Relaxed crystal structures

LiBeBO3 (P-1), relaxed in PBE:
{"group": "P-1", "cell": {"a": 4.63, "b": 4.699, "c": 5.99, "alpha": 68.28, "beta": 72.51, "gamma": 61.17}, "sites": [["Li", "2i", 0.2434, 0.1315, 0.1612], ["Be", "2i", 0.1434, 0.2733, 0.6553], ["B", "2i", 0.4296, 0.5979, 0.7294], ["O", "2i", 0.1703, 0.9012, 0.7397], ["O", "2i", 0.2432, 0.4219, 0.3438], ["O", "2i", 0.3746, 0.3108, 0.7928]]}

Li3(BH4)I2 (Cmc21), relaxed in PBE:
{"group": "Cmc2_1", "cell": {"a": 13.342, "b": 7.767, "c": 7.094}, "sites": [["Li", "4a", 0, 0.3357, 0.345], ["Li", "8b", 0.348, 0.3273, 0.4113], ["B", "4a", 0, 0.3218, -0.0043], ["I", "8b", 0.3359, 0.3246, 0.0147], ["H", "4a", 0, 0.1765, 0.9266], ["H", "4a", 0, 0.4237, -0.135], ["H", "8b", 0.0756, 0.34, 0.0925]]}

Li4BO2I3 (Cm), relaxed in PBE:
{"group": "Cm", "cell": {"a": 12.77, "b": 17.87, "c": 4.451, "beta": 97.91}, "sites": [["B", "2a", 0.0556, 0, 0.347], ["B", "2a", 0.9532, 0, 0.8022], ["O", "2a", 0.0439, 0, 0.6599], ["O", "2a", 0.9658, 0, 0.1253], ["O", "2a", 0.156, 0, 0.2887], ["O", "2a", 0.8537, 0, 0.6565], ["Li", "2a", 0.1924, 0, 0.8853], ["Li", "2a", 0.8166, 0, 0.2049], ["Li", "4b", 0.206, 0.1067, 0.3667], ["Li", "4b", 0.8063, 0.1083, 0.634], ["Li", "4b", 0.0059, 0.2847, -0.0052], ["I", "4b", 0.3231, 0.1278, 0.9118], ["I", "4b", 0.6882, 0.1277, 0.0865], ["I", "4b", 0.0052, 0.1912, 0.4933]]}

Li4BO2I3 (C2), relaxed in PBE:
{"group": "C2", "cell": {"a": 22.745, "b": 4.483, "c": 10.595, "beta": 111.28}, "sites": [["Li", "4c", 0.0893, 0, 0.3883], ["Li", "4c", 0.0956, 0.5091, 0.774], ["Li", "4c", 0.1367, 0.0295, 0.1518], ["Li", "4c", 0.1644, 0.5553, 0.316], ["B", "4c", 0.2217, 0.0698, 0.4472], ["O", "4c", 0.1691, 0.9792, 0.3469], ["O", "4c", 0.2317, 0.3828, 0.4656], ["I", "4c", 0.0319, 0.4957, 0.2372], ["I", "4c", 0.1222, 0.0089, 0.6594], ["I", "4c", 0.171, 0.5252, 0.0536]]}

Li4BO2I3 (P21), relaxed in PBE:
{"group": "P2_1", "cell": {"a": 8.257, "b": 4.527, "c": 15.306, "beta": 109.43}, "sites": [["Li", "2a", 0.6375, 0, 0.0562], ["Li", "2a", 0.9804, 0.0136, 0.2296], ["Li", "2a", 0.8909, 0.5462, 0.1145], ["Li", "2a", 0.1118, 0.5093, 0.4683], ["B", "2a", 0.9605, 0.061, 0.0322], ["O", "2a", 0.8852, 0.9712, 0.0929], ["O", "2a", 0.9712, 0.3722, 0.0196], ["I", "2a", 0.5544, 0.4979, 0.1309], ["I", "2a", 0.1523, 0.5103, 0.2852], ["I", "2a", 0.7632, 0.5093, 0.4352]]}

Li4BO2I3 (C2), relaxed in PBE:
{"group": "C2", "cell": {"a": 13.903, "b": 4.467, "c": 16.612, "beta": 100.25}, "sites": [["Li", "4c", 0.2454, 0, 0.2091], ["Li", "4c", 0.4513, 0.0433, 0.1838], ["Li", "4c", 0.3434, 0.5633, 0.1204], ["Li", "4c", 0.25, 0.4795, 0.4304], ["B", "4c", 0.2746, 0.0755, 0.0399], ["O", "4c", 0.3207, 0.9849, 0.1137], ["O", "4c", 0.2662, 0.3889, 0.0253], ["I", "4c", 0.3418, 0.4927, 0.2857], ["I", "4c", 0.5497, 0.536, 0.134], ["I", "4c", 0.1389, -0.0206, 0.4156]]}

Li4BO2I3 (P1), relaxed in PBE:
{"group": "P1", "cell": {"a": 7.872, "b": 4.532, "c": 15.649, "alpha": 90, "beta": 106.85, "gamma": 90}, "sites": [["Li", "1a", 0.631, 0, 0.0537], ["Li", "1a", 0.3745, 0.5, 0.9379], ["Li", "1a", 0.9742, 0.0161, 0.2206], ["Li", "1a", 0.0312, 0.5161, 0.7714], ["Li", "1a", 0.8917, 0.5482, 0.1115], ["Li", "1a", 0.113, 0.0483, 0.8804], ["Li", "1a", 0.1216, 0.5108, 0.4719], ["Li", "1a", 0.6361, 0.0107, 0.5066], ["B", "1a", 0.9629, 0.0631, 0.0286], ["B", "1a", 0.0428, 0.5631, 0.9635], ["O", "1a", 0.8862, 0.9724, 0.0903], ["O", "1a", 0.1194, 0.4723, 0.9019], ["O", "1a", 0.9741, 0.3743, 0.0166], ["O", "1a", 0.0315, 0.8743, 0.9755], ["I", "1a", 0.5312, 0.4983, 0.1218], ["I", "1a", 0.4751, 0.9983, 0.8702], ["I", "1a", 0.1369, 0.5129, 0.2786], ["I", "1a", 0.8759, 0.0132, 0.7119], ["I", "1a", 0.7593, 0.5106, 0.4464], ["I", "1a", 0.3094, 0.0108, 0.5375]]}
